Relaxed crystal structures

PtN2 (Pa-3), relaxed in r2SCAN:
{"group": "Pa-3", "cell": {"a": 4.82}, "sites": [["Pt", "4a", 0, 0, 0], ["N", "8c", 0.4151, 0.4151, 0.4151]]}

FePt7N16 (R-3), relaxed in r2SCAN:
{"group": "R-3", "cell": {"a": 6.784, "c": 16.637}, "sites": [["Fe", "3a", 0, 0, 0], ["Pt", "3b", 0, 0, 0.5], ["Pt", "9d", 0.5, 0, 0.5], ["Pt", "9e", 0.5, 0, 0], ["N", "6c", 0, 0, 0.2077], ["N", "6c", 0, 0, 0.2927], ["N", "18f", 0.0524, 0.2708, 0.0678], ["N", "18f", 0.0539, 0.4429, 0.2365]]}

CoPt7N16 (R-3), relaxed in r2SCAN:
{"group": "R-3", "cell": {"a": 6.775, "c": 16.6}, "sites": [["Co", "3a", 0, 0, 0], ["Pt", "3b", 0, 0, 0.5], ["Pt", "9d", 0.5, 0, 0.5], ["Pt", "9e", 0.5, 0, 0], ["N", "6c", 0, 0, 0.2079], ["N", "6c", 0, 0, 0.2925], ["N", "18f", 0.0521, 0.4438, 0.2369], ["N", "18f", 0.0529, 0.2681, 0.067]]}

CoPt7N16 (R-3), relaxed in r2SCANh:
{"group": "R-3", "cell": {"a": 6.747, "c": 16.525}, "sites": [["Co", "3a", 0, 0, 0], ["Pt", "3b", 0, 0, 0.5], ["Pt", "9d", 0.5, 0, 0.5], ["Pt", "9e", 0.5, 0, 0], ["N", "6c", 0, 0, 0.2077], ["N", "6c", 0, 0, 0.2926], ["N", "18f", 0.0525, 0.4437, 0.2367], ["N", "18f", 0.0526, 0.2688, 0.0672]]}

Pt7RuN16 (R-3), relaxed in r2SCAN:
{"group": "R-3", "cell": {"a": 6.826, "c": 16.722}, "sites": [["Pt", "3a", 0, 0, 0], ["Pt", "9d", 0.5, 0, 0.5], ["Pt", "9e", 0.5, 0, 0], ["Ru", "3b", 0, 0, 0.5], ["N", "6c", 0, 0, 0.2077], ["N", "6c", 0, 0, 0.2922], ["N", "18f", 0.0552, 0.2766, 0.0693], ["N", "18f", 0.0558, 0.2755, 0.5688]]}

MnPt7N16 (R-3), relaxed in r2SCAN:
{"group": "R-3", "cell": {"a": 6.801, "c": 16.649}, "sites": [["Mn", "3a", 0, 0, 0], ["Pt", "3b", 0, 0, 0.5], ["Pt", "9d", 0.5, 0, 0.5], ["Pt", "9e", 0.5, 0, 0], ["N", "6c", 0, 0, 0.2076], ["N", "6c", 0, 0, 0.2926], ["N", "18f", 0.0528, 0.2735, 0.0682], ["N", "18f", 0.0547, 0.4433, 0.2363]]}

Pt7CrN16 (R-3), relaxed in r2SCAN:
{"group": "R-3", "cell": {"a": 6.818, "c": 16.695}, "sites": [["Pt", "3a", 0, 0, 0], ["Pt", "9d", 0.5, 0, 0.5], ["Pt", "9e", 0.5, 0, 0], ["Cr", "3b", 0, 0, 0.5], ["N", "6c", 0, 0, 0.2077], ["N", "6c", 0, 0, 0.2922], ["N", "18f", 0.0549, 0.2759, 0.5688], ["N", "18f", 0.055, 0.4451, 0.7362]]}

Pt7MoN16 (R-3), relaxed in r2SCAN:
{"group": "R-3", "cell": {"a": 6.857, "c": 16.815}, "sites": [["Pt", "3a", 0, 0, 0], ["Pt", "9d", 0.5, 0, 0.5], ["Pt", "9e", 0.5, 0, 0], ["Mo", "3b", 0, 0, 0.5], ["N", "6c", 0, 0, 0.2079], ["N", "6c", 0, 0, 0.2921], ["N", "18f", 0.0524, 0.4423, 0.2369], ["N", "18f", 0.054, 0.2745, 0.0688]]}

CuPt7N16 (R-3), relaxed in r2SCAN:
{"group": "R-3", "cell": {"a": 6.807, "c": 16.674}, "sites": [["Cu", "3a", 0, 0, 0], ["Pt", "3b", 0, 0, 0.5], ["Pt", "9d", 0.5, 0, 0.5], ["Pt", "9e", 0.5, 0, 0], ["N", "6c", 0, 0, 0.2077], ["N", "6c", 0, 0, 0.2925], ["N", "18f", 0.0524, 0.4436, 0.2368], ["N", "18f", 0.0546, 0.2772, 0.0693]]}

NiPt7N16 (R-3), relaxed in r2SCAN:
{"group": "R-3", "cell": {"a": 6.775, "c": 16.594}, "sites": [["Ni", "3a", 0, 0, 0], ["Pt", "3b", 0, 0, 0.5], ["Pt", "9d", 0.5, 0, 0.5], ["Pt", "9e", 0.5, 0, 0], ["N", "6c", 0, 0, 0.2076], ["N", "6c", 0, 0, 0.2927], ["N", "18f", 0.052, 0.2703, 0.0676], ["N", "18f", 0.0521, 0.4424, 0.2369]]}
